Relaxed surfaces of RbTa2Hf4N9 (Cmcm)

Miller indices refer to the conventional cell with roughly a = 9.6 Å, b = 5.6 Å, c = 19.4 Å. A slab's termination, or an adsorbate's site, needn't be the most stable one. Unless it was free, the lattice is the bulk crystal's, which may come from another functional.

A (001) slab (16 Hf, 36 N, 4 Rb and 8 Ta atoms), relaxed in r2SCAN:
64
Lattice="5.5548 0 0 -0.0007 9.6208 0 0 0 35.3176" pbc="T T F"
Rb 2.779 4.842 8.258
N 0.962 1.682 10.501
N 3.618 3.235 10.497
N 0.979 4.745 10.508
N 3.728 6.443 10.493
N 0.847 7.992 10.506
N 3.736 9.548 10.494
Hf 4.623 1.596 11.344
Ta 4.622 8.015 11.29
Hf 1.834 9.616 11.34
Ta 1.847 3.187 11.351
Hf 4.645 4.813 11.426
Hf 1.856 6.419 11.427
N 2.757 1.624 12.789
N 0.022 3.199 12.809
N 2.787 4.813 12.83
N 5.539 6.41 12.817
N 2.792 8.002 12.796
N 5.544 9.614 12.772
Hf 3.705 3.201 14.228
Hf 0.927 4.811 14.246
Hf 0.922 8.018 14.21
Hf 3.698 9.616 14.189
Ta 0.93 1.616 14.27
Ta 3.709 6.419 14.297
N 1.806 0.068 15.083
N 4.713 1.587 15.091
N 1.82 3.144 15.116
N 4.581 4.876 15.124
N 1.932 6.415 15.115
N 4.598 7.971 15.1
Rb 0.009 0.016 17.637
Rb 2.786 4.827 17.681
N 1.804 0.065 20.194
N 4.709 1.604 20.202
N 1.821 3.161 20.217
N 4.583 4.878 20.235
N 1.935 6.397 20.226
N 4.597 7.955 20.202
Ta 0.932 1.608 21.021
Ta 3.707 6.426 21.047
Hf 3.705 0.001 21.072
Hf 3.7 3.207 21.108
Hf 0.921 4.805 21.128
Hf 0.927 8.012 21.09
N 0.01 0.002 22.488
N 2.762 1.6 22.501
N 0.015 3.192 22.522
N 2.767 4.804 22.546
N 5.534 6.435 22.529
N 2.799 8.009 22.508
Hf 1.868 0.002 23.891
Hf 4.634 1.609 23.89
Ta 1.845 3.205 24.028
Hf 4.611 4.805 23.977
Hf 1.845 6.406 23.973
Ta 4.624 7.998 23.967
N 0.951 1.633 24.824
N 3.625 3.182 24.811
N 0.959 4.737 24.823
N 3.739 6.492 24.817
N 0.841 8.045 24.821
N 3.756 9.555 24.81
Rb 0.002 0.031 27.06

A (001) slab (8 Hf, 18 N, 2 Rb and 4 Ta atoms), relaxed in r2SCAN with the first 13 atoms held:
32
Lattice="5.5544 0 0 -2.7772 4.8107 0 0 0 32.7686" pbc="T T F"
N 3.642 0 12.561
N 0.961 1.529 12.557
N -1.816 3.281 12.557
Rb 0.01 0 15.11
N 3.642 0 17.659
N 0.961 1.529 17.663
N -1.816 3.281 17.663
Ta 1.862 0 18.483
Hf 4.627 1.604 18.548
Hf 1.85 3.206 18.548
N 0 0 19.964
N 2.777 1.583 19.964
N 0 3.228 19.964
N 1.929 0 7.981
N 4.587 1.536 7.99
N 1.809 3.274 7.99
Ta 3.699 0 8.766
Hf 0.925 1.598 8.797
Hf -1.853 3.213 8.797
N 0.009 0 10.271
N 2.773 1.583 10.277
N -0.004 3.227 10.277
Hf -0.927 1.607 11.644
Hf 1.851 3.203 11.644
Ta 1.863 0 11.717
Ta 3.689 0 21.432
Hf 0.928 1.606 21.362
Hf -1.849 3.205 21.362
N 1.908 0 22.275
N 4.595 1.526 22.271
N 1.818 3.285 22.271
Rb 5.552 0 24.661
